Relaxed structures from a DFT study of N2 on S's site in free-standing monolayer 2H-MoS2

They can include metastable forms and reference structures, such as a clean host or a free molecule. Learned potentials proposed many of the starting structures, and made any amorphous part.

A slab (Mo36N2S71, charge -2), relaxed in r2SCAN+rVV10:
109
Lattice="19.0338 0 0 -9.5169 16.4837 0 0 0 19" pbc="T T F"
S -0.002 1.809 7.217
S 3.231 1.805 7.187
S 6.362 1.827 7.248
S 12.667 1.827 7.249
S 15.798 1.805 7.188
S -1.602 4.588 7.189
S 1.597 4.588 7.188
S 4.766 4.587 7.243
S 14.263 4.587 7.244
S -0.003 7.325 7.242
S 9.515 1.83 7.26
S 7.933 4.586 7.264
S 11.096 4.586 7.265
S -3.179 7.333 7.253
S 3.174 7.334 7.253
S 6.347 7.342 7.274
S 9.515 7.344 7.283
S 12.682 7.342 7.274
S -4.766 10.083 7.281
S -1.59 10.074 7.266
S 1.585 10.074 7.266
S 4.76 10.084 7.281
S 7.932 10.097 7.299
S 11.097 10.097 7.299
S -6.36 12.843 7.297
S -3.175 12.817 7.275
S -0.003 12.814 7.267
S 3.17 12.817 7.275
S 6.355 12.843 7.297
S 9.514 12.85 7.316
S -4.759 15.557 7.26
S -1.584 15.558 7.259
S 1.579 15.558 7.26
S 4.754 15.557 7.261
S -7.999 15.616 7.353
S 7.994 15.616 7.353
Mo 1.638 2.711 8.667
Mo 17.391 2.711 8.668
Mo 3.2 0.032 8.808
Mo 15.829 0.031 8.809
Mo 4.766 2.745 8.786
Mo 7.931 2.747 8.814
Mo 11.097 2.747 8.814
Mo 14.263 2.745 8.787
Mo -3.166 5.486 8.786
Mo -0.002 5.465 8.764
Mo 3.161 5.486 8.785
Mo 6.342 5.499 8.814
Mo 9.514 5.5 8.825
Mo 12.687 5.499 8.814
Mo -4.754 8.242 8.826
Mo -1.585 8.233 8.809
Mo 1.58 8.233 8.808
Mo 4.749 8.242 8.825
Mo 7.927 8.252 8.84
Mo 11.102 8.252 8.84
Mo -6.34 11.002 8.848
Mo -3.169 10.987 8.83
Mo -0.003 10.983 8.822
Mo 3.164 10.987 8.83
Mo 6.335 11.002 8.848
Mo -4.751 13.741 8.835
Mo -1.584 13.733 8.823
Mo 1.579 13.733 8.823
Mo 4.746 13.741 8.835
Mo -3.166 16.48 8.81
Mo -0.003 16.48 8.815
Mo 3.161 16.48 8.811
Mo 9.514 11.009 8.862
Mo -7.934 13.742 8.871
Mo 7.928 13.742 8.871
Mo -0.003 0.22 9.01
S 3.139 1.858 10.337
S 15.89 1.858 10.338
S -1.557 4.479 10.297
S 1.553 4.479 10.296
S 4.74 4.573 10.346
S 14.289 4.573 10.347
S -0.002 7.28 10.343
S 6.337 1.833 10.361
S 9.514 1.83 10.37
S 12.692 1.833 10.361
S 7.923 4.578 10.372
S 11.106 4.578 10.372
S -3.157 7.299 10.365
S 3.152 7.299 10.364
S 6.332 7.322 10.38
S 9.514 7.327 10.389
S 12.696 7.322 10.381
S -4.749 10.069 10.389
S -1.582 10.056 10.377
S 1.577 10.056 10.376
S 4.744 10.068 10.389
S 7.92 10.08 10.403
S 11.108 10.08 10.403
S -6.328 12.832 10.407
S -3.163 12.82 10.386
S -0.003 12.815 10.379
S 3.158 12.82 10.386
S 6.323 12.831 10.408
S 9.514 12.844 10.427
S -7.892 15.601 10.418
S -4.752 15.587 10.373
S -1.587 15.569 10.372
S 1.581 15.569 10.372
S 4.747 15.586 10.374
S 7.887 15.601 10.418
N -0.002 1.392 10.757
N -0.002 1.763 11.813

A slab (Mo36N2S71, charge -2, net moment 2 μB), relaxed in r2SCAN+rVV10:
109
Lattice="19.0338 0 0 -9.5169 16.4837 0 0 0 19" pbc="T T F"
S -1.601 4.627 7.146
S 1.602 4.625 7.146
S 0 1.848 7.177
S 3.189 1.802 7.194
S 6.346 1.822 7.238
S 9.517 1.827 7.249
S 12.689 1.822 7.239
S 15.847 1.802 7.197
S 4.759 4.578 7.225
S 7.93 4.573 7.246
S 11.104 4.573 7.247
S 14.275 4.578 7.226
S -3.176 7.344 7.223
S 3.177 7.344 7.223
S 6.344 7.328 7.247
S 12.69 7.328 7.247
S 0 7.363 7.201
S -1.589 10.096 7.237
S 1.589 10.096 7.237
S 0 12.833 7.25
S 9.517 7.325 7.256
S -4.759 10.083 7.252
S 4.759 10.082 7.253
S 7.927 10.072 7.268
S 11.108 10.071 7.268
S -6.35 12.826 7.264
S -3.18 12.832 7.259
S 3.18 12.832 7.26
S 6.35 12.826 7.265
S 9.516 12.804 7.283
S -4.788 15.566 7.262
S -1.592 15.568 7.251
S 1.592 15.568 7.252
S 4.787 15.566 7.264
S -8.036 15.595 7.364
S 8.032 15.592 7.363
Mo -1.576 2.801 8.656
Mo 1.581 2.795 8.654
Mo 0 5.507 8.723
Mo 3.152 0.008 8.814
Mo 6.336 0 8.804
Mo 9.517 0 8.805
Mo 12.697 0 8.805
Mo 15.882 0.005 8.818
Mo 4.749 2.744 8.772
Mo 7.926 2.741 8.801
Mo 11.108 2.74 8.801
Mo 14.286 2.744 8.773
Mo -3.157 5.502 8.762
Mo 3.158 5.501 8.762
Mo 6.336 5.491 8.792
Mo 9.517 5.488 8.804
Mo 12.698 5.491 8.793
Mo -4.749 8.243 8.797
Mo 4.749 8.242 8.797
Mo 7.926 8.234 8.811
Mo 11.108 8.234 8.811
Mo -1.583 8.253 8.776
Mo 1.584 8.253 8.776
Mo -6.332 10.992 8.82
Mo -3.169 10.994 8.806
Mo 0 10.998 8.798
Mo 3.169 10.994 8.806
Mo 6.333 10.991 8.82
Mo 9.518 10.971 8.829
Mo -4.765 13.739 8.822
Mo -1.586 13.741 8.809
Mo 1.586 13.741 8.809
Mo 4.764 13.738 8.823
Mo 7.933 13.671 8.849
Mo 11.101 13.672 8.848
Mo -0.007 0.241 8.966
S 6.322 1.836 10.35
S 3.097 1.875 10.304
S 15.938 1.877 10.304
S -1.535 4.541 10.289
S 1.535 4.538 10.287
S 4.731 4.574 10.327
S 14.303 4.575 10.327
S -3.151 7.315 10.336
S 0 7.311 10.31
S 3.152 7.314 10.336
S -1.58 10.069 10.35
S 1.58 10.069 10.35
S 9.517 1.831 10.357
S 12.713 1.836 10.35
S 7.921 4.573 10.352
S 11.113 4.574 10.352
S 6.33 7.315 10.355
S 9.517 7.315 10.362
S 12.705 7.315 10.355
S -4.744 10.065 10.363
S 4.745 10.064 10.363
S 7.92 10.056 10.374
S 11.115 10.056 10.374
S -6.325 12.806 10.396
S -3.168 12.824 10.366
S 0 12.822 10.361
S 3.167 12.823 10.367
S 6.325 12.805 10.397
S 9.517 12.784 10.402
S -7.931 15.545 10.397
S 7.927 15.54 10.401
S -4.773 15.584 10.366
S -1.591 15.574 10.361
S 1.59 15.573 10.362
S 4.771 15.582 10.369
N -0.004 1.373 10.802
N -0.005 1.735 11.854

A slab (Mo36N2S71, charge -2), relaxed in HSE06:
109
Lattice="18.902 0 0 -9.451 16.3696 0 0 0 19" pbc="T T F"
S -0.032 1.838 7.209
S 3.163 1.826 7.168
S 6.308 1.82 7.229
S 7.891 4.545 7.249
S 1.58 4.621 7.167
S 4.736 4.554 7.22
S -0.01 7.286 7.238
S 3.154 7.298 7.223
S 6.308 7.277 7.239
S 1.566 10.015 7.234
S 4.722 10.006 7.234
S 7.878 9.996 7.239
S 11.036 9.992 7.249
S -6.298 12.725 7.229
S -3.153 12.732 7.243
S -0.009 12.737 7.243
S 3.136 12.734 7.234
S 6.283 12.717 7.223
S 9.451 12.719 7.22
S -7.876 15.446 7.168
S 7.814 15.419 7.167
S -4.73 15.463 7.221
S -1.577 15.463 7.243
S 4.711 15.464 7.238
S 9.461 1.82 7.258
S 12.629 1.823 7.278
S 15.832 1.855 7.343
S -1.566 4.459 7.343
S 11.047 4.54 7.276
S 14.201 4.533 7.298
S -3.14 7.249 7.278
S 9.465 7.267 7.258
S 12.618 7.26 7.276
S -4.721 9.994 7.258
S -1.582 10.005 7.252
S 1.571 15.465 7.252
Mo 1.57 2.8 8.639
Mo 9.386 16.339 8.639
Mo 3.123 0.016 8.736
Mo 6.29 0.003 8.777
Mo 4.714 2.727 8.753
Mo 7.872 2.724 8.793
Mo 11.031 2.718 8.817
Mo 14.181 2.729 8.847
Mo 12.616 5.448 8.833
Mo -3.149 5.452 8.847
Mo 0.042 5.474 8.781
Mo 3.154 5.471 8.754
Mo 6.303 5.456 8.781
Mo 9.457 5.452 8.808
Mo -4.714 8.185 8.817
Mo -1.569 8.192 8.805
Mo 1.575 8.198 8.778
Mo 4.726 8.19 8.78
Mo 7.879 8.183 8.792
Mo 11.034 8.182 8.808
Mo -6.299 10.919 8.793
Mo -3.152 10.92 8.798
Mo -0.003 10.92 8.79
Mo 3.145 10.916 8.781
Mo 6.297 10.91 8.78
Mo 9.453 10.911 8.781
Mo -4.734 13.649 8.777
Mo -1.583 13.646 8.79
Mo 1.567 13.64 8.79
Mo 4.714 13.635 8.778
Mo 7.865 13.631 8.754
Mo -7.881 13.652 8.753
Mo 6.306 16.325 8.781
Mo -0.007 16.367 8.798
Mo 3.147 16.36 8.804
Mo -1.404 2.629 8.993
S 3.05 1.846 10.258
S 6.268 1.819 10.324
S 9.438 1.812 10.349
S 1.586 4.514 10.3
S 4.712 4.539 10.306
S 7.865 4.543 10.34
S 0.021 7.281 10.335
S 3.148 7.274 10.32
S 6.295 7.273 10.33
S 9.449 7.276 10.348
S -4.726 10.018 10.349
S -1.572 10.016 10.346
S 1.576 10.008 10.331
S 4.722 10.006 10.328
S 7.875 10.009 10.33
S 11.025 10.015 10.34
S -3.165 12.747 10.336
S -0.008 12.736 10.338
S 3.147 12.729 10.331
S 6.301 12.734 10.32
S 9.451 12.748 10.306
S -6.318 12.76 10.324
S 4.731 15.439 10.335
S -7.95 15.534 10.258
S -4.767 15.484 10.304
S -1.596 15.465 10.336
S 1.566 15.451 10.346
S 7.91 15.467 10.3
S 12.597 1.798 10.37
S 15.746 1.756 10.389
S 11.024 4.539 10.365
S 14.19 4.539 10.393
S -1.524 4.583 10.389
S -3.134 7.289 10.37
S 12.607 7.281 10.365
N -0.416 2.059 10.788
N -0.098 1.875 11.833

A slab (Mo36N2S71), relaxed in r2SCAN+rVV10:
109
Lattice="19.0338 0 0 -9.5169 16.4837 0 0 0 19" pbc="T T F"
S 0.001 1.83 6.525
S 6.344 1.838 6.649
S 12.692 1.838 6.649
S 3.166 1.852 6.589
S 15.87 1.852 6.589
S -1.601 4.561 6.587
S 1.602 4.561 6.587
S 4.765 4.581 6.648
S 14.27 4.581 6.648
S -3.177 7.32 6.647
S 0.001 7.326 6.629
S 3.179 7.32 6.648
S -1.588 10.072 6.65
S 1.59 10.072 6.65
S -6.351 12.817 6.648
S 6.352 12.817 6.648
S 9.518 12.813 6.647
S -7.953 15.563 6.588
S -4.758 15.567 6.63
S 4.759 15.567 6.63
S 7.954 15.563 6.588
S 9.518 1.836 6.662
S 7.933 4.58 6.668
S 11.102 4.58 6.668
S 6.348 7.325 6.667
S 9.518 7.325 6.674
S 12.687 7.325 6.667
S -4.763 10.07 6.661
S 4.764 10.07 6.661
S 7.933 10.07 6.667
S 11.102 10.07 6.667
S -3.174 12.818 6.65
S 0.001 12.82 6.651
S 3.176 12.818 6.65
S -1.585 15.571 6.651
S 1.587 15.571 6.651
Mo 3.14 0.018 8.149
Mo 15.895 0.018 8.149
Mo 0.001 0.06 8.101
Mo -1.532 2.716 8.1
Mo 1.533 2.716 8.1
Mo 0.001 5.457 8.148
Mo 6.334 0.004 8.198
Mo 9.518 0.001 8.21
Mo 12.701 0.004 8.198
Mo 4.736 2.747 8.191
Mo 7.924 2.746 8.217
Mo 11.111 2.746 8.217
Mo 14.299 2.747 8.191
Mo -3.161 5.474 8.19
Mo 3.162 5.474 8.19
Mo 6.34 5.49 8.219
Mo 9.518 5.492 8.228
Mo 12.695 5.49 8.219
Mo -4.754 8.235 8.216
Mo -1.584 8.229 8.196
Mo 1.586 8.229 8.196
Mo 4.755 8.235 8.216
Mo 7.93 8.242 8.227
Mo 11.105 8.242 8.227
Mo -6.347 10.995 8.216
Mo -3.173 10.988 8.209
Mo 0.001 10.985 8.205
Mo 3.174 10.988 8.209
Mo 6.348 10.995 8.216
Mo 9.518 10.994 8.218
Mo -4.768 13.742 8.197
Mo -1.589 13.737 8.205
Mo 1.59 13.737 8.205
Mo 4.769 13.742 8.197
Mo -7.941 13.755 8.19
Mo 7.943 13.755 8.19
S 3.072 1.828 9.703
S 15.963 1.828 9.703
S -1.534 4.494 9.701
S 1.535 4.494 9.701
S 0.001 7.281 9.731
S -4.796 15.589 9.732
S 4.798 15.589 9.732
S -7.978 15.653 9.702
S 7.979 15.653 9.702
S 6.316 1.829 9.758
S 9.518 1.828 9.77
S 12.719 1.829 9.758
S 4.736 4.565 9.759
S 7.924 4.573 9.778
S 11.111 4.573 9.778
S 14.299 4.565 9.759
S -3.155 7.301 9.757
S 3.157 7.301 9.757
S 6.337 7.322 9.778
S 9.518 7.325 9.784
S 12.699 7.322 9.777
S -4.755 10.074 9.769
S -1.583 10.061 9.758
S 1.584 10.061 9.758
S 4.757 10.074 9.769
S 7.931 10.082 9.777
S 11.105 10.082 9.777
S -6.357 12.846 9.757
S -3.18 12.827 9.758
S 0.001 12.82 9.759
S 3.182 12.827 9.758
S 6.358 12.846 9.757
S 9.518 12.846 9.758
S -1.597 15.571 9.758
S 1.598 15.571 9.758
N -0.003 1.684 11.993
N 0.001 2.665 12.475

A slab (Mo36N2S71), relaxed in HSE06:
109
Lattice="18.902 0 0 -9.451 16.3696 0 0 0 19" pbc="T T F"
S 0 1.818 5.99
S 3.141 1.843 6.05
S 6.299 1.827 6.108
S 9.451 1.825 6.121
S 12.604 1.827 6.108
S 15.761 1.843 6.05
S -1.591 4.527 6.05
S 1.592 4.527 6.05
S 7.878 4.55 6.127
S 11.025 4.55 6.127
S 4.731 4.55 6.108
S 14.171 4.55 6.108
S -3.156 7.269 6.108
S 0 7.275 6.089
S 3.157 7.269 6.108
S 6.304 7.275 6.127
S 9.451 7.275 6.134
S 12.598 7.275 6.127
S -4.73 10 6.121
S -1.578 10.002 6.109
S 1.579 10.002 6.109
S 4.731 10 6.121
S 7.878 10.001 6.127
S 11.025 10.001 6.127
S -6.308 12.729 6.108
S -3.153 12.73 6.109
S 0 12.732 6.11
S 3.153 12.73 6.109
S 6.309 12.729 6.108
S 9.451 12.725 6.108
S -7.901 15.456 6.05
S -4.725 15.46 6.089
S -1.575 15.463 6.109
S 1.575 15.463 6.109
S 4.726 15.46 6.089
S 7.902 15.456 6.05
Mo 3.118 0.018 7.601
Mo 6.29 0.005 7.648
Mo 12.613 0.005 7.648
Mo 15.785 0.018 7.601
Mo 0 0.061 7.556
Mo -1.522 2.697 7.556
Mo 1.522 2.697 7.556
Mo 4.704 2.729 7.643
Mo 14.199 2.729 7.643
Mo -3.14 5.437 7.643
Mo 0 5.419 7.601
Mo 3.14 5.437 7.643
Mo -1.574 8.173 7.648
Mo 1.575 8.173 7.648
Mo -4.735 13.648 7.648
Mo 4.736 13.648 7.648
Mo -7.887 13.66 7.642
Mo 7.888 13.66 7.643
Mo 9.451 0.001 7.66
Mo 7.869 2.728 7.668
Mo 11.033 2.728 7.668
Mo 6.296 5.453 7.67
Mo 9.451 5.455 7.679
Mo 12.607 5.453 7.671
Mo -4.721 8.179 7.668
Mo 4.722 8.179 7.668
Mo 7.875 8.185 7.679
Mo 11.028 8.185 7.679
Mo -6.303 10.919 7.668
Mo -3.151 10.912 7.66
Mo 0 10.909 7.655
Mo 3.152 10.912 7.66
Mo 6.304 10.919 7.668
Mo 9.451 10.919 7.67
Mo -1.578 13.643 7.655
Mo 1.579 13.643 7.655
S 3.054 1.815 9.148
S 15.849 1.815 9.148
S -1.523 4.465 9.148
S 1.524 4.465 9.148
S -7.921 15.545 9.148
S 7.921 15.545 9.148
S 6.273 1.816 9.201
S 9.451 1.816 9.212
S 12.63 1.816 9.201
S 4.704 4.534 9.203
S 7.869 4.541 9.221
S 11.034 4.541 9.221
S 14.198 4.534 9.203
S 0 7.232 9.174
S -3.134 7.252 9.201
S 3.135 7.252 9.201
S 6.293 7.272 9.221
S 9.451 7.275 9.227
S 12.61 7.272 9.221
S -4.723 10.005 9.212
S -1.572 9.992 9.2
S 1.573 9.992 9.2
S 4.723 10.005 9.212
S 7.875 10.012 9.221
S 11.028 10.012 9.221
S -3.159 12.739 9.2
S 0 12.732 9.201
S 3.159 12.739 9.2
S -6.313 12.757 9.201
S 6.313 12.757 9.201
S 9.451 12.757 9.203
S -4.763 15.482 9.174
S -1.586 15.463 9.2
S 1.586 15.463 9.2
S 4.764 15.482 9.174
N 0.004 1.781 12.192
N 0.022 2.499 13.01

A slab (Mo36N2S71, charge +2), relaxed in HSE06:
109
Lattice="18.902 0 0 -9.451 16.3696 0 0 0 19" pbc="T T F"
S 6.283 1.823 7.306
S 9.44 1.822 7.286
S 12.594 1.828 7.285
S 15.747 1.861 7.28
S -1.605 4.538 7.302
S 4.711 4.542 7.32
S 7.864 4.549 7.291
S 11.016 4.551 7.285
S 14.165 4.555 7.3
S -0.007 7.246 7.318
S -3.162 7.272 7.3
S 3.142 7.264 7.306
S 6.293 7.27 7.291
S 9.443 7.274 7.285
S 12.591 7.276 7.288
S -4.735 10.002 7.29
S -1.583 9.994 7.292
S 1.568 9.993 7.29
S 4.72 9.998 7.286
S 7.871 9.998 7.285
S 11.019 10 7.288
S -6.312 12.729 7.3
S -3.166 12.734 7.292
S -0.008 12.731 7.285
S 3.151 12.733 7.281
S 6.302 12.726 7.285
S 9.449 12.723 7.3
S -7.902 15.444 7.302
S 7.907 15.44 7.28
S -4.757 15.474 7.318
S -1.591 15.464 7.29
S 1.573 15.465 7.281
S 4.745 15.475 7.29
S -0.002 1.821 7.429
S 3.102 1.848 7.369
S 1.574 4.496 7.369
Mo 9.446 0.001 8.832
Mo 12.602 0.008 8.83
Mo 15.786 0.023 8.833
Mo 7.871 2.731 8.842
Mo 11.016 2.732 8.834
Mo 14.158 2.733 8.848
Mo 17.27 2.76 8.848
Mo 9.442 5.457 8.836
Mo 12.585 5.46 8.841
Mo 4.723 8.184 8.842
Mo 7.869 8.182 8.836
Mo 11.017 8.183 8.837
Mo 14.164 8.185 8.842
Mo -3.159 10.912 8.838
Mo -0.006 10.91 8.835
Mo 3.146 10.913 8.833
Mo 6.296 10.908 8.834
Mo 9.443 10.902 8.841
Mo 12.592 10.907 8.842
Mo -4.739 13.639 8.85
Mo -1.584 13.643 8.835
Mo 1.574 13.644 8.828
Mo 4.73 13.643 8.83
Mo 7.868 13.628 8.849
Mo 9.447 16.31 8.848
Mo 3.119 0.014 8.879
Mo 6.292 0.002 8.85
Mo 4.73 2.729 8.88
Mo -0.007 5.427 8.88
Mo 3.15 5.466 8.88
Mo 6.298 5.459 8.85
Mo 15.732 5.464 8.862
Mo -1.587 8.18 8.85
Mo 1.57 8.181 8.851
Mo 11.02 13.626 8.862
Mo 1.564 2.726 8.991
S 6.323 1.814 10.406
S 9.448 1.817 10.384
S 12.58 1.816 10.386
S 15.738 1.826 10.386
S -1.606 4.549 10.409
S 7.878 4.549 10.392
S 11.012 4.547 10.387
S 4.745 4.562 10.421
S 14.144 4.554 10.398
S -3.169 7.291 10.4
S -0.013 7.278 10.405
S 3.154 7.302 10.407
S 6.301 7.281 10.393
S 9.443 7.274 10.386
S 12.586 7.278 10.39
S -4.733 10.003 10.39
S -1.581 10.008 10.388
S 1.57 10.011 10.387
S 4.72 10.007 10.385
S 7.866 9.996 10.387
S 11.018 9.994 10.39
S -6.3 12.713 10.399
S -3.153 12.73 10.388
S -0.002 12.734 10.378
S 3.148 12.738 10.377
S 6.285 12.72 10.387
S 9.438 12.705 10.398
S -7.892 15.438 10.409
S -4.733 15.453 10.404
S -1.575 15.457 10.387
S 1.576 15.461 10.377
S 4.739 15.471 10.372
S 7.872 15.45 10.386
S 3.218 1.807 10.458
S 1.596 4.617 10.458
N 0.414 2.062 10.731
N -0.002 1.822 11.72

A slab (Mo36N2S71, charge +2), relaxed in HSE06:
109
Lattice="18.902 0 0 -9.451 16.3696 0 0 0 19" pbc="T T F"
S 9.446 1.819 7.741
S 12.591 1.815 7.744
S 11.014 4.552 7.736
S 14.167 4.552 7.739
S -3.152 7.287 7.743
S 9.44 7.282 7.749
S 12.591 7.283 7.736
S -4.728 10.008 7.74
S -3.15 12.732 7.747
S -1.575 15.46 7.747
S 0.028 1.803 7.841
S 3.131 1.839 7.811
S 6.297 1.824 7.758
S 15.74 1.81 7.761
S 1.588 4.508 7.833
S -1.573 4.562 7.761
S 4.715 4.554 7.787
S 7.866 4.554 7.752
S 0.013 7.264 7.778
S 3.154 7.258 7.792
S 6.296 7.277 7.77
S -1.567 10 7.751
S 1.587 9.993 7.771
S 4.732 10 7.778
S 7.872 10.007 7.77
S 11.015 10.009 7.752
S -6.307 12.733 7.758
S 0.01 12.727 7.754
S 3.165 12.728 7.771
S 6.318 12.738 7.792
S 9.44 12.738 7.787
S -7.903 15.467 7.811
S -4.735 15.466 7.763
S 1.583 15.456 7.752
S 4.742 15.455 7.779
S 7.917 15.469 7.833
Mo 6.305 -0.001 9.303
Mo 9.453 0.001 9.294
Mo 12.601 0.003 9.305
Mo 15.756 0.006 9.337
Mo 4.747 2.731 9.333
Mo 7.881 2.731 9.298
Mo 11.019 2.733 9.287
Mo 14.155 2.734 9.296
Mo 17.269 2.762 9.329
Mo -0.003 5.45 9.336
Mo 6.304 5.459 9.32
Mo 9.448 5.46 9.294
Mo 12.591 5.463 9.284
Mo 15.736 5.473 9.296
Mo -1.578 8.184 9.305
Mo 1.58 8.18 9.33
Mo 4.73 8.182 9.329
Mo 7.876 8.185 9.313
Mo 11.021 8.186 9.294
Mo 14.169 8.189 9.287
Mo -3.15 10.911 9.293
Mo 0.003 10.909 9.306
Mo 3.155 10.91 9.322
Mo 6.305 10.911 9.329
Mo 9.45 10.909 9.32
Mo 12.601 10.908 9.297
Mo -4.722 13.638 9.303
Mo -1.572 13.64 9.295
Mo 1.58 13.641 9.306
Mo 4.732 13.64 9.33
Mo 11.035 13.621 9.332
Mo -6.294 16.366 9.336
Mo 1.598 2.704 9.411
Mo 3.154 5.451 9.361
Mo 7.882 13.641 9.361
Mo -9.418 16.363 9.411
N -0.35 2.022 10.629
S 9.455 1.82 10.842
S 12.579 1.828 10.845
S 11.022 4.552 10.837
S 14.151 4.562 10.84
S -3.169 7.291 10.845
S 12.596 7.277 10.837
S -4.725 10 10.842
S -1.58 10.005 10.849
S -3.143 12.726 10.845
S -1.567 15.457 10.845
S 1.572 15.464 10.85
S 3.241 1.804 10.896
S 6.334 1.812 10.86
S 15.683 1.831 10.87
S 4.755 4.549 10.89
S 7.889 4.546 10.853
S -1.62 4.602 10.869
S 1.572 4.558 10.915
S -0.01 7.284 10.871
S 3.157 7.287 10.888
S 6.312 7.276 10.871
S 9.457 7.272 10.85
S 1.572 10.008 10.868
S 4.727 10.003 10.876
S 7.881 9.994 10.871
S 11.034 9.993 10.853
S -6.277 12.707 10.86
S -0.001 12.732 10.85
S 3.145 12.733 10.868
S 6.294 12.72 10.888
S 9.464 12.706 10.89
S -7.818 15.389 10.896
S -4.703 15.447 10.864
S 4.713 15.464 10.871
S 7.866 15.458 10.915
N 0.474 1.546 11.264

A slab (Mo36N2S71, charge +1, net moment 1 μB), relaxed in HSE06:
109
Lattice="18.902 0 0 -9.451 16.3696 0 0 0 19" pbc="T T F"
S 0 1.802 7.624
S 3.149 1.828 7.626
S 6.299 1.827 7.636
S 9.452 1.826 7.636
S 12.604 1.827 7.637
S 15.753 1.828 7.627
S 4.73 4.549 7.632
S 14.173 4.549 7.633
S -1.585 4.55 7.61
S 1.585 4.551 7.609
S 7.878 4.551 7.634
S 11.025 4.551 7.635
S -3.155 7.279 7.626
S 0 7.279 7.62
S 3.155 7.279 7.626
S 6.304 7.278 7.633
S 9.451 7.278 7.635
S 12.598 7.278 7.633
S -4.729 10.007 7.632
S -1.577 10.009 7.627
S 1.578 10.009 7.627
S 4.729 10.008 7.632
S 7.879 10.007 7.638
S 11.023 10.007 7.638
S -6.306 12.737 7.642
S -3.154 12.739 7.633
S 0 12.739 7.63
S 3.155 12.739 7.633
S 6.307 12.737 7.643
S 9.451 12.738 7.649
S -4.732 15.468 7.638
S -1.576 15.469 7.633
S 1.577 15.469 7.633
S 4.732 15.468 7.639
S -7.906 15.469 7.672
S 7.906 15.469 7.672
Mo 0 0.018 9.246
Mo 3.144 0.012 9.19
Mo 6.299 0.009 9.182
Mo 9.451 0.007 9.182
Mo 12.604 0.009 9.184
Mo 15.759 0.012 9.191
Mo -1.574 2.739 9.153
Mo 1.575 2.739 9.153
Mo 4.719 2.733 9.184
Mo 7.875 2.735 9.184
Mo 11.028 2.735 9.185
Mo 14.184 2.733 9.186
Mo 0 5.45 9.159
Mo -3.15 5.46 9.174
Mo 3.151 5.46 9.174
Mo 6.301 5.46 9.182
Mo 9.451 5.46 9.184
Mo 12.601 5.46 9.183
Mo -4.726 8.187 9.179
Mo -1.576 8.186 9.172
Mo 1.576 8.186 9.171
Mo 4.727 8.187 9.179
Mo 7.877 8.187 9.184
Mo 11.026 8.187 9.184
Mo -6.301 10.914 9.185
Mo -3.151 10.917 9.178
Mo 0 10.916 9.175
Mo 3.152 10.917 9.178
Mo 6.302 10.914 9.185
Mo 9.451 10.914 9.192
Mo -7.875 13.639 9.201
Mo -4.727 13.647 9.185
Mo -1.576 13.648 9.179
Mo 1.577 13.648 9.179
Mo 4.728 13.647 9.186
Mo 7.875 13.639 9.202
N 0.002 1.952 10.422
S 3.13 1.833 10.729
S 6.298 1.826 10.731
S 9.451 1.824 10.731
S 12.604 1.826 10.732
S 15.773 1.833 10.73
S -1.569 4.545 10.713
S 1.57 4.545 10.713
S 4.724 4.555 10.729
S 7.875 4.552 10.732
S 11.027 4.552 10.733
S 14.179 4.556 10.73
S -3.147 7.278 10.723
S 0 7.269 10.714
S 3.148 7.278 10.723
S 6.299 7.278 10.73
S 9.451 7.277 10.733
S 12.603 7.278 10.731
S -4.722 10.004 10.729
S -1.573 10.004 10.722
S 1.574 10.004 10.722
S 4.723 10.003 10.729
S 7.874 10.001 10.736
S 11.029 10.002 10.736
S -6.29 12.726 10.738
S -3.148 12.735 10.728
S 0 12.735 10.725
S 3.148 12.735 10.728
S 6.291 12.725 10.739
S -7.838 15.443 10.748
S 7.839 15.443 10.748
S -4.723 15.468 10.732
S -1.575 15.466 10.728
S 1.575 15.466 10.729
S 4.723 15.468 10.733
S 9.451 12.723 10.751
N 0 1.279 11.391
